Relaxed structures from a DFT study of MoNF5 adsorbed on Mo/N-terminated β-Mo2N(001)

They can include metastable forms and reference structures, such as a clean host or a free molecule. Learned potentials proposed many of the starting structures, and made any amorphous part.

A slab (F5Mo73N37, net moment 1.1 μB), relaxed in rev-vdW-DF2 with the first 72 atoms held:
115
Lattice="12.0037 0 0 -3.0009 9.0027 0 0 0 27.5" pbc="T T F"
Mo 1.511 1.5 6
Mo 7.512 1.5 6
Mo -1.49 4.501 6
Mo 4.511 4.501 6
Mo 1.51 7.502 6
Mo 7.512 7.502 6
N 0.01 0 6.094
N 6.012 0 6.094
N 3.011 3.001 6.094
N 9.013 3.001 6.094
N 0.01 6.002 6.094
N 6.012 6.002 6.094
Mo 4.511 1.5 6.189
Mo 10.513 1.5 6.189
Mo 1.511 4.501 6.189
Mo 7.512 4.501 6.189
Mo -1.49 7.502 6.189
Mo 4.511 7.502 6.189
Mo 3.011 0 7.997
Mo 9.013 0 7.997
Mo 0.01 3.001 7.997
Mo 6.012 3.001 7.997
Mo 3.011 6.002 7.997
Mo 9.013 6.002 7.997
N 1.511 1.5 8.091
N 7.512 1.5 8.091
N -1.49 4.501 8.091
N 4.511 4.501 8.091
N 1.51 7.502 8.091
N 7.512 7.502 8.091
Mo 0.01 0 8.185
Mo 6.012 0 8.185
Mo 3.011 3.001 8.185
Mo 9.013 3.001 8.185
Mo 0.01 6.002 8.185
Mo 6.012 6.002 8.185
Mo 4.511 1.5 9.993
Mo 10.513 1.5 9.993
Mo 1.511 4.501 9.993
Mo 7.512 4.501 9.993
Mo -1.49 7.502 9.993
Mo 4.511 7.502 9.993
N 3.011 0 10.088
N 9.013 0 10.088
N 0.01 3.001 10.088
N 6.012 3.001 10.088
N 3.011 6.002 10.088
N 9.013 6.002 10.088
Mo 1.511 1.5 10.182
Mo 7.512 1.5 10.182
Mo -1.49 4.501 10.182
Mo 4.511 4.501 10.182
Mo 1.51 7.502 10.182
Mo 7.512 7.502 10.182
Mo 0.01 0 11.99
Mo 6.012 0 11.99
Mo 3.011 3.001 11.99
Mo 9.013 3.001 11.99
Mo 0.01 6.002 11.99
Mo 6.012 6.002 11.99
N 4.511 1.5 12.084
N 10.513 1.5 12.084
N 1.511 4.501 12.084
N 7.512 4.501 12.084
N -1.49 7.502 12.084
N 4.511 7.502 12.084
Mo 3.011 0 12.178
Mo 9.013 0 12.178
Mo 0.01 3.001 12.178
Mo 6.012 3.001 12.178
Mo 3.011 6.002 12.178
Mo 9.013 6.002 12.178
N 0.057 5.942 14.039
N 3.031 2.967 14.051
N 8.994 3.008 14.058
Mo -1.497 4.507 14.142
N 6.006 6.004 14.06
N -2.96 8.976 14.097
N 3 8.991 14.057
Mo 1.492 1.476 14.16
Mo 7.497 1.52 14.157
Mo 10.531 1.518 14.245
Mo 4.516 4.497 14.161
Mo -1.495 7.36 14.159
Mo 1.514 7.473 14.155
Mo 7.548 7.512 14.168
Mo 4.559 1.535 14.253
Mo 1.553 4.483 14.258
Mo 7.495 4.491 14.268
Mo 4.482 7.477 14.262
Mo 6.057 0.025 16.049
Mo 8.995 -0.001 15.973
Mo 0.022 3.033 15.99
Mo 3.041 3.018 16.047
Mo 6.022 2.994 15.985
Mo 3.024 5.975 15.991
Mo 9.034 2.952 16.051
Mo 6.011 5.996 16.05
Mo 8.979 5.952 16.065
Mo 0.004 6.102 16.119
Mo 11.801 0.198 16.198
N -1.678 7.696 16.18
Mo 0.006 8.989 16.211
N 1.518 1.586 16.283
N -1.475 4.467 16.264
N 1.632 7.501 16.277
N 7.437 7.519 16.293
N 7.521 1.517 16.354
N 4.545 4.489 16.355
F 0.121 6.138 18.24
F 9.285 6.236 18.155
Mo -1.231 7.682 18.202
F 0.201 0.044 18.263
F 3.231 0.123 18.33
F -1.267 7.645 20.087

A slab (F5Mo73N37, net moment 1.9 μB), relaxed in rev-vdW-DF2 with the first 72 atoms held:
115
Lattice="12.0037 0 0 -3.0009 9.0027 0 0 0 27.5" pbc="T T F"
Mo 1.511 1.5 6
Mo 7.512 1.5 6
Mo -1.49 4.501 6
Mo 4.511 4.501 6
Mo 1.51 7.502 6
Mo 7.512 7.502 6
N 0.01 0 6.094
N 6.012 0 6.094
N 3.011 3.001 6.094
N 9.013 3.001 6.094
N 0.01 6.002 6.094
N 6.012 6.002 6.094
Mo 4.511 1.5 6.189
Mo 10.513 1.5 6.189
Mo 1.511 4.501 6.189
Mo 7.512 4.501 6.189
Mo -1.49 7.502 6.189
Mo 4.511 7.502 6.189
Mo 3.011 0 7.997
Mo 9.013 0 7.997
Mo 0.01 3.001 7.997
Mo 6.012 3.001 7.997
Mo 3.011 6.002 7.997
Mo 9.013 6.002 7.997
N 1.511 1.5 8.091
N 7.512 1.5 8.091
N -1.49 4.501 8.091
N 4.511 4.501 8.091
N 1.51 7.502 8.091
N 7.512 7.502 8.091
Mo 0.01 0 8.185
Mo 6.012 0 8.185
Mo 3.011 3.001 8.185
Mo 9.013 3.001 8.185
Mo 0.01 6.002 8.185
Mo 6.012 6.002 8.185
Mo 4.511 1.5 9.993
Mo 10.513 1.5 9.993
Mo 1.511 4.501 9.993
Mo 7.512 4.501 9.993
Mo -1.49 7.502 9.993
Mo 4.511 7.502 9.993
N 3.011 0 10.088
N 9.013 0 10.088
N 0.01 3.001 10.088
N 6.012 3.001 10.088
N 3.011 6.002 10.088
N 9.013 6.002 10.088
Mo 1.511 1.5 10.182
Mo 7.512 1.5 10.182
Mo -1.49 4.501 10.182
Mo 4.511 4.501 10.182
Mo 1.51 7.502 10.182
Mo 7.512 7.502 10.182
Mo 0.01 0 11.99
Mo 6.012 0 11.99
Mo 3.011 3.001 11.99
Mo 9.013 3.001 11.99
Mo 0.01 6.002 11.99
Mo 6.012 6.002 11.99
N 4.511 1.5 12.084
N 10.513 1.5 12.084
N 1.511 4.501 12.084
N 7.512 4.501 12.084
N -1.49 7.502 12.084
N 4.511 7.502 12.084
Mo 3.011 0 12.178
Mo 9.013 0 12.178
Mo 0.01 3.001 12.178
Mo 6.012 3.001 12.178
Mo 3.011 6.002 12.178
Mo 9.013 6.002 12.178
N 3.056 8.956 14.015
N 0.009 0.005 14.058
Mo 7.518 1.481 14.148
N 3.04 2.971 14.086
N 9.016 2.996 14.06
N 0 6.013 14.059
N 6.028 5.98 14.057
Mo 1.512 7.506 14.138
Mo 4.582 1.435 14.249
Mo 1.544 1.518 14.166
Mo -1.498 4.512 14.159
Mo 1.521 4.521 14.244
Mo 4.498 4.464 14.166
Mo 7.51 7.505 14.161
Mo 10.491 1.478 14.26
Mo 7.531 4.515 14.26
Mo -1.502 7.501 14.261
Mo 4.543 7.492 14.261
Mo -0.001 3.004 15.979
Mo 9.024 3.029 16.049
Mo -0.004 5.958 16.05
Mo 3.021 6.027 15.986
Mo 6.034 6.01 16.048
Mo 9.02 6.007 15.973
Mo 6.016 8.996 15.99
Mo 8.998 8.984 16.048
Mo 5.989 0.036 16.095
Mo 6.072 3.054 16.091
Mo -0.048 8.941 16.086
Mo 2.805 3.192 16.196
N 1.429 1.508 16.286
N 7.584 1.491 16.273
N 4.359 1.646 16.271
N 4.507 4.567 16.285
N 1.502 7.444 16.263
N -1.501 4.504 16.351
N 7.521 7.491 16.353
F 3.04 0.097 18.235
F 5.914 0.106 18.215
F 5.936 2.987 18.242
Mo 4.458 1.572 18.323
F 2.988 3.034 18.31
F 4.494 1.526 20.205

A slab (F5Mo73N37), relaxed in rev-vdW-DF2 with the first 72 atoms held:
115
Lattice="12.0037 0 0 -3.0009 9.0027 0 0 0 27.5" pbc="T T F"
Mo 1.511 1.5 6
Mo 7.512 1.5 6
Mo -1.49 4.501 6
Mo 4.511 4.501 6
Mo 1.51 7.502 6
Mo 7.512 7.502 6
N 0.01 0 6.094
N 6.012 0 6.094
N 3.011 3.001 6.094
N 9.013 3.001 6.094
N 0.01 6.002 6.094
N 6.012 6.002 6.094
Mo 4.511 1.5 6.189
Mo 10.513 1.5 6.189
Mo 1.511 4.501 6.189
Mo 7.512 4.501 6.189
Mo -1.49 7.502 6.189
Mo 4.511 7.502 6.189
Mo 3.011 0 7.997
Mo 9.013 0 7.997
Mo 0.01 3.001 7.997
Mo 6.012 3.001 7.997
Mo 3.011 6.002 7.997
Mo 9.013 6.002 7.997
N 1.511 1.5 8.091
N 7.512 1.5 8.091
N -1.49 4.501 8.091
N 4.511 4.501 8.091
N 1.51 7.502 8.091
N 7.512 7.502 8.091
Mo 0.01 0 8.185
Mo 6.012 0 8.185
Mo 3.011 3.001 8.185
Mo 9.013 3.001 8.185
Mo 0.01 6.002 8.185
Mo 6.012 6.002 8.185
Mo 4.511 1.5 9.993
Mo 10.513 1.5 9.993
Mo 1.511 4.501 9.993
Mo 7.512 4.501 9.993
Mo -1.49 7.502 9.993
Mo 4.511 7.502 9.993
N 3.011 0 10.088
N 9.013 0 10.088
N 0.01 3.001 10.088
N 6.012 3.001 10.088
N 3.011 6.002 10.088
N 9.013 6.002 10.088
Mo 1.511 1.5 10.182
Mo 7.512 1.5 10.182
Mo -1.49 4.501 10.182
Mo 4.511 4.501 10.182
Mo 1.51 7.502 10.182
Mo 7.512 7.502 10.182
Mo 0.01 0 11.99
Mo 6.012 0 11.99
Mo 3.011 3.001 11.99
Mo 9.013 3.001 11.99
Mo 0.01 6.002 11.99
Mo 6.012 6.002 11.99
N 4.511 1.5 12.084
N 10.513 1.5 12.084
N 1.511 4.501 12.084
N 7.512 4.501 12.084
N -1.49 7.502 12.084
N 4.511 7.502 12.084
Mo 3.011 0 12.178
Mo 9.013 0 12.178
Mo 0.01 3.001 12.178
Mo 6.012 3.001 12.178
Mo 3.011 6.002 12.178
Mo 9.013 6.002 12.178
N 9.011 3.004 14.013
N 6.015 6.001 14.013
N 6.007 0.002 14.061
Mo 7.508 1.522 14.135
N 3.011 2.997 14.06
Mo 4.533 4.501 14.139
Mo 10.5 4.494 14.127
N 0.013 6.002 14.058
Mo 7.508 7.492 14.123
N -2.986 9.001 14.058
Mo 1.513 1.493 14.164
Mo 1.512 7.504 14.166
Mo 4.518 1.508 14.274
Mo 10.494 1.501 14.274
Mo 1.508 4.499 14.262
Mo 7.497 4.487 14.28
Mo -1.476 7.512 14.263
Mo 4.532 7.501 14.274
Mo 0.024 0.029 16.048
Mo 3.015 -0.001 15.965
Mo 9.015 0.007 15.963
Mo 0.03 3.01 15.965
Mo 6.026 3.018 16.049
Mo 0.035 6.016 16.049
Mo 2.999 5.994 15.964
Mo 3.001 8.963 16.05
Mo 2.976 2.989 16.051
Mo 8.997 3.003 16.095
Mo 6.011 5.982 16.095
Mo 9.012 5.999 16.088
N 7.499 1.471 16.249
N -1.442 4.476 16.235
N 7.496 7.544 16.232
N 4.469 4.501 16.252
N 1.52 1.488 16.355
N 1.507 7.503 16.356
F 8.899 3.075 18.1
N 8.836 5.822 18.124
F 6.096 5.884 18.098
F 6.303 3.294 18.175
Mo 7.744 4.723 18.859
F 8.688 3.943 20.278
F 6.946 5.65 20.279

A slab (F5Mo73N37), relaxed in rev-vdW-DF2 with the first 72 atoms held:
115
Lattice="12.0037 0 0 -3.0009 9.0027 0 0 0 27.5" pbc="T T F"
Mo 1.511 1.5 6
Mo 7.512 1.5 6
Mo -1.49 4.501 6
Mo 4.511 4.501 6
Mo 1.51 7.502 6
Mo 7.512 7.502 6
N 0.01 0 6.094
N 6.012 0 6.094
N 3.011 3.001 6.094
N 9.013 3.001 6.094
N 0.01 6.002 6.094
N 6.012 6.002 6.094
Mo 4.511 1.5 6.189
Mo 10.513 1.5 6.189
Mo 1.511 4.501 6.189
Mo 7.512 4.501 6.189
Mo -1.49 7.502 6.189
Mo 4.511 7.502 6.189
Mo 3.011 0 7.997
Mo 9.013 0 7.997
Mo 0.01 3.001 7.997
Mo 6.012 3.001 7.997
Mo 3.011 6.002 7.997
Mo 9.013 6.002 7.997
N 1.511 1.5 8.091
N 7.512 1.5 8.091
N -1.49 4.501 8.091
N 4.511 4.501 8.091
N 1.51 7.502 8.091
N 7.512 7.502 8.091
Mo 0.01 0 8.185
Mo 6.012 0 8.185
Mo 3.011 3.001 8.185
Mo 9.013 3.001 8.185
Mo 0.01 6.002 8.185
Mo 6.012 6.002 8.185
Mo 4.511 1.5 9.993
Mo 10.513 1.5 9.993
Mo 1.511 4.501 9.993
Mo 7.512 4.501 9.993
Mo -1.49 7.502 9.993
Mo 4.511 7.502 9.993
N 3.011 0 10.088
N 9.013 0 10.088
N 0.01 3.001 10.088
N 6.012 3.001 10.088
N 3.011 6.002 10.088
N 9.013 6.002 10.088
Mo 1.511 1.5 10.182
Mo 7.512 1.5 10.182
Mo -1.49 4.501 10.182
Mo 4.511 4.501 10.182
Mo 1.51 7.502 10.182
Mo 7.512 7.502 10.182
Mo 0.01 0 11.99
Mo 6.012 0 11.99
Mo 3.011 3.001 11.99
Mo 9.013 3.001 11.99
Mo 0.01 6.002 11.99
Mo 6.012 6.002 11.99
N 4.511 1.5 12.084
N 10.513 1.5 12.084
N 1.511 4.501 12.084
N 7.512 4.501 12.084
N -1.49 7.502 12.084
N 4.511 7.502 12.084
Mo 3.011 0 12.178
Mo 9.013 0 12.178
Mo 0.01 3.001 12.178
Mo 6.012 3.001 12.178
Mo 3.011 6.002 12.178
Mo 9.013 6.002 12.178
N 9.015 2.998 14.035
N 6.011 6.002 14.029
N 6.004 0.004 14.055
Mo 7.524 1.508 14.127
N 3.008 3.001 14.054
Mo 4.525 4.52 14.132
Mo 10.504 4.486 14.128
N 0.012 6.005 14.055
Mo 7.498 7.489 14.127
N -2.986 9 14.055
Mo 1.515 1.492 14.16
Mo 1.511 7.506 14.162
Mo 4.5 1.497 14.264
Mo 10.494 1.503 14.276
Mo 1.511 4.504 14.258
Mo 7.509 4.504 14.26
Mo -1.481 7.509 14.263
Mo 4.526 7.5 14.27
Mo 0.012 0.047 16.045
Mo 0.022 3.007 15.96
Mo 2.969 2.995 16.046
Mo 6.021 3.009 15.983
Mo 0.041 6.009 16.046
Mo 3.002 5.993 15.966
Mo 9.008 5.99 15.98
Mo 0.011 9.002 15.963
Mo 3.008 8.969 16.042
Mo 6.013 8.997 15.963
Mo 8.994 3.024 16.12
N 7.517 1.466 16.239
N -1.446 4.489 16.241
N 4.461 4.495 16.243
Mo 6.017 5.996 16.171
N 7.529 7.543 16.238
N 1.517 1.493 16.349
N 1.507 7.508 16.348
F 6.144 3.093 18.004
F 8.932 5.869 18
F 8.777 3.237 18.201
N 6.193 5.827 18.199
Mo 7.324 4.696 18.82
F 6.458 3.822 20.233
F 8.209 5.559 20.228
